Relaxed surfaces of Sr3Al2O6 (R-3m)

Miller indices refer to the conventional cell with roughly a = 11.2 Å, c = 13.8 Å. A slab's termination, or an adsorbate's site, needn't be the most stable one. Unless it was free, the lattice is the bulk crystal's, which may come from another functional.

A (10-11) slab (12 Al, 36 O and 18 Sr atoms), relaxed in r2SCAN with the first 28 atoms held:
66
Lattice="7.9722 0 0 -0.0489 7.972 0 0 0 31.3437" pbc="T T F"
O 6.201 1.76 12.104
Al 2.172 2.118 13.403
Al 5.819 5.787 13.403
Al 5.604 2.353 13.637
O 3.888 2.013 13.745
O 5.935 4.071 13.745
Sr 1.828 6.106 13.721
O 1.634 0.557 13.948
O 7.376 6.335 13.948
O 1.576 3.655 13.987
O 4.278 6.374 13.987
O 6.143 1.818 15.201
Sr 3.888 0.097 15.672
Sr 7.874 0.097 15.672
Sr 3.864 4.083 15.672
Sr 7.85 4.083 15.672
O 1.585 6.348 16.143
O 0.352 1.831 17.395
O 3.45 1.792 17.357
O 6.152 4.511 17.357
O 6.094 7.609 17.395
Sr 5.899 2.06 17.623
O 1.793 4.095 17.599
O 3.839 6.154 17.599
Al 2.124 5.813 17.707
Al 1.909 2.38 17.941
Al 5.555 6.048 17.941
O 1.527 6.406 19.24
Sr 0.354 4.279 8.105
Sr 3.646 7.591 8.105
O 1.796 6.138 8.301
O 0.394 2.029 9.132
O 5.897 7.566 9.132
O 3.432 1.451 9.538
O 6.494 4.531 9.538
Sr 5.971 1.989 9.626
Al 2.272 5.666 9.936
Al 1.921 2.243 9.983
O 1.853 3.998 9.991
Al 5.692 6.037 9.983
O 3.937 6.095 9.991
O 1.552 6.381 11.355
Sr 3.905 0.043 11.729
O 1.702 1.908 11.703
Sr 7.905 4.067 11.729
O 6.026 6.258 11.703
Sr 7.92 0.052 11.892
Sr 7.868 0.104 19.443
Sr 3.946 0.081 19.686
O 1.626 2.091 19.658
Sr 7.866 4.025 19.686
O 5.842 6.333 19.658
O 6.269 1.693 20.019
O 3.842 2.053 21.295
Al 2.096 2.177 21.348
O 5.894 4.118 21.295
Al 5.759 5.863 21.348
Al 5.557 2.401 21.409
Sr 1.708 6.226 21.734
O 1.402 0.713 22.016
O 1.762 3.772 22.02
O 4.163 6.187 22.02
O 7.219 6.566 22.016
Sr 3.996 3.952 23.024
O 5.833 2.126 23.113
Sr 7.431 0.537 23.287

A (01-12) slab (12 Al, 36 O and 18 Sr atoms), relaxed in r2SCAN with the first 24 atoms held:
66
Lattice="7.9722 0 0 0 11.2397 0 0 0 27.5825" pbc="T T F"
O 6.192 4.073 11.853
O 6.192 7.167 11.853
O 1.625 1.917 12.3
O 1.625 9.323 12.3
O 5.983 1.451 12.424
O 5.983 9.788 12.424
Al 5.867 0 13.4
O 0.401 5.62 13.409
O 3.499 5.62 13.354
Sr 5.948 5.62 13.732
Sr 3.913 2.81 13.791
Sr 7.899 2.81 13.791
Sr 3.913 8.43 13.791
Sr 7.899 8.43 13.791
Sr 1.877 0 13.851
O 4.327 0 14.228
O 7.425 0 14.173
Al 1.958 5.62 14.182
O 1.842 4.168 15.158
O 1.842 7.071 15.158
O 6.201 3.703 15.283
O 6.201 7.537 15.283
O 1.634 1.547 15.73
O 1.634 9.693 15.73
O 3.607 0.144 7.689
O 0.4 0.247 7.714
Sr 6.039 10.642 7.997
Sr 0.187 2.503 8.438
Al 2.006 11.104 8.444
Sr 3.973 2.261 8.502
O 1.991 1.335 9.537
O 6.129 1.989 9.505
O 1.823 9.795 9.552
O 6.45 9.378 9.764
O 1.409 3.881 9.96
O 1.821 6.982 10.45
Al 2.17 2.56 10.816
Al 2.263 8.623 10.771
O 3.904 2.943 10.891
Sr 0.009 5.679 11.018
Sr 3.782 5.817 10.994
Sr 0.048 10.863 10.968
Al 5.649 2.593 11.139
Al 5.66 8.663 11.13
O 3.954 8.374 11.151
O 3.872 2.755 16.432
Al 2.177 8.213 16.444
Al 2.165 3.043 16.452
Sr 7.816 0.059 16.564
Sr 4.044 0.197 16.588
Sr 7.777 5.243 16.614
O 3.922 8.563 16.691
Al 5.563 3.003 16.812
Al 5.656 8.179 16.767
O 6.004 1.362 17.132
O 6.416 9.501 17.623
O 1.376 3.758 17.818
O 6.003 4.175 18.03
O 5.834 6.955 18.045
O 1.697 7.608 18.078
Al 5.82 5.484 19.138
Sr 3.853 7.881 19.081
Sr 7.639 8.123 19.145
Sr 1.787 5.022 19.586
O 4.218 5.764 19.894
O 7.425 5.867 19.869

A (10-11) slab (18 Al, 54 O and 27 Sr atoms), relaxed in r2SCAN with the first 39 atoms held:
99
Lattice="7.9722 0 0 -0.0489 7.972 0 0 0 39.3156" pbc="T T F"
O 6.143 1.818 15.201
Sr 3.888 0.097 15.672
Sr 7.874 0.097 15.672
Sr 3.864 4.083 15.672
Sr 7.85 4.083 15.672
O 1.585 6.348 16.143
O 0.352 1.831 17.395
O 3.45 1.792 17.357
O 6.152 4.511 17.357
O 6.094 7.609 17.395
Sr 5.899 2.06 17.623
O 1.793 4.095 17.599
O 3.839 6.154 17.599
Al 2.124 5.813 17.707
Al 1.909 2.38 17.941
Al 5.555 6.048 17.941
O 1.527 6.406 19.24
Sr 3.864 0.121 19.658
Sr 7.85 0.121 19.658
O 1.793 2.049 19.658
Sr 7.826 4.107 19.658
O 5.886 6.166 19.658
O 6.152 1.809 20.076
Al 2.124 2.167 21.375
Al 5.77 5.835 21.375
Al 5.555 2.402 21.609
O 3.839 2.061 21.717
O 5.886 4.12 21.717
Sr 1.78 6.155 21.693
O 1.585 0.606 21.92
O 7.327 6.384 21.92
O 1.527 3.703 21.959
O 4.229 6.423 21.959
O 6.094 1.866 23.173
Sr 3.839 0.146 23.644
Sr 7.826 0.146 23.644
Sr 3.815 4.132 23.644
Sr 7.801 4.132 23.644
O 1.536 6.397 24.114
Sr 0.376 4.277 8.117
Sr 3.649 7.57 8.117
O 1.811 6.124 8.341
O 0.436 2.014 9.082
O 5.912 7.524 9.082
O 3.451 1.42 9.573
Sr 6.016 1.944 9.596
O 6.525 4.512 9.573
Al 1.933 2.218 9.986
O 1.875 3.972 10.012
Al 2.298 5.64 9.97
Al 5.718 6.025 9.986
O 3.963 6.073 10.012
O 1.585 6.349 11.397
Sr 3.94 0.034 11.729
O 1.661 1.882 11.708
Sr 7.913 4.032 11.729
O 6.052 6.3 11.708
Sr 7.958 0.014 11.951
O 6.224 1.738 12.043
Al 2.175 2.074 13.392
Al 5.863 5.784 13.392
Al 5.623 2.334 13.593
O 3.91 1.968 13.656
O 5.979 4.051 13.656
Sr 1.891 6.044 13.766
O 1.671 0.522 14.007
O 1.636 3.608 14.036
O 4.325 6.314 14.036
O 7.412 6.298 14.007
O 0.333 1.842 25.33
O 6.083 7.628 25.33
O 1.878 4.074 25.407
O 3.861 6.069 25.407
O 3.399 1.664 25.536
O 6.28 4.563 25.536
Sr 5.87 2.089 25.602
Al 2.14 5.797 25.645
Al 1.86 2.408 25.947
Al 5.527 6.098 25.947
O 1.607 6.326 27.244
Sr 7.88 0.092 27.491
Sr 3.861 0.189 27.622
Sr 7.758 4.11 27.622
O 1.513 2.299 27.675
O 5.634 6.445 27.675
O 6.263 1.699 27.968
O 3.822 2.081 29.233
O 5.866 4.138 29.233
Al 2.077 2.23 29.347
Al 5.537 2.421 29.342
Al 5.706 5.881 29.347
Sr 1.782 6.152 29.735
O 1.414 0.679 29.859
O 7.253 6.554 29.859
O 1.818 3.733 30.219
O 4.202 6.131 30.219
O 5.853 2.107 31.034
Sr 4.056 3.892 31.126
Sr 7.453 0.516 31.173

A (01-12) slab (18 Al, 54 O and 27 Sr atoms), relaxed in r2SCAN with the first 45 atoms held:
99
Lattice="7.9722 0 0 0 11.2397 0 0 0 33.2367" pbc="T T F"
Al 5.867 0 13.4
O 0.401 5.62 13.409
O 3.499 5.62 13.354
Sr 5.948 5.62 13.732
Sr 3.913 2.81 13.791
Sr 7.899 2.81 13.791
Sr 3.913 8.43 13.791
Sr 7.899 8.43 13.791
Sr 1.877 0 13.851
O 4.327 0 14.228
O 7.425 0 14.173
Al 1.958 5.62 14.182
O 1.842 4.168 15.158
O 1.842 7.071 15.158
O 6.201 3.703 15.283
O 6.201 7.537 15.283
O 1.634 1.547 15.73
O 1.634 9.693 15.73
Al 2.172 3.034 16.452
Al 2.172 8.206 16.452
Sr 3.888 0 16.618
Sr 7.874 0 16.618
O 3.888 2.717 16.618
Sr 7.874 5.62 16.618
O 3.888 8.523 16.618
Al 5.604 3.034 16.784
Al 5.604 8.206 16.784
O 6.143 1.547 17.507
O 6.143 9.693 17.507
O 1.576 3.703 17.954
O 1.576 7.537 17.954
O 5.935 4.168 18.079
O 5.935 7.071 18.079
O 3.45 0 19.008
O 0.352 0 19.063
Al 5.819 5.62 19.054
Sr 5.899 0 19.386
Sr 3.864 2.81 19.445
Sr 7.85 2.81 19.445
Sr 3.864 8.43 19.445
Sr 7.85 8.43 19.445
Sr 1.828 5.62 19.505
Al 1.909 0 19.837
O 7.376 5.62 19.828
O 4.278 5.62 19.882
O 3.512 0.355 7.739
O 0.347 0.37 7.827
Sr 5.915 10.864 8.127
Sr 3.822 2.477 8.534
Sr 0.169 2.588 8.541
Al 1.957 11.211 8.523
O 6.023 2.059 9.39
O 1.818 9.817 9.516
O 1.916 1.352 9.742
O 6.341 9.493 9.846
O 1.553 3.939 9.979
O 1.812 7.037 10.441
Al 2.229 8.681 10.771
Al 2.221 2.625 10.941
O 3.952 3.039 10.941
Sr 0.04 5.677 11.008
Sr 3.758 5.871 10.979
Sr 7.968 10.861 10.967
Al 5.665 2.579 11.083
O 3.9 8.46 11.248
Al 5.623 8.659 11.185
O 6.091 7.032 11.67
O 6.412 3.945 11.826
O 5.953 1.311 12.237
O 1.5 9.401 12.244
O 1.847 2.118 12.535
O 6.002 9.642 12.611
O 1.775 9.642 20.626
O 5.93 2.118 20.701
O 1.824 1.311 21
O 6.276 9.401 20.993
O 1.364 3.945 21.411
O 1.685 7.032 21.566
O 3.876 8.46 21.989
Al 2.154 8.659 22.052
Al 2.112 2.579 22.154
Sr 7.736 5.677 22.229
Al 5.555 2.625 22.296
O 3.825 3.039 22.296
Sr 4.019 5.871 22.258
Sr 7.781 10.861 22.27
Al 5.547 8.681 22.466
O 5.965 7.037 22.796
O 6.224 3.939 23.257
O 1.436 9.493 23.391
O 5.86 1.352 23.495
O 5.959 9.817 23.72
O 1.754 2.059 23.846
Sr 3.954 2.477 24.703
Sr 7.607 2.588 24.696
Al 5.82 11.211 24.714
Sr 1.862 10.864 25.11
O 7.43 0.37 25.41
O 4.265 0.355 25.498
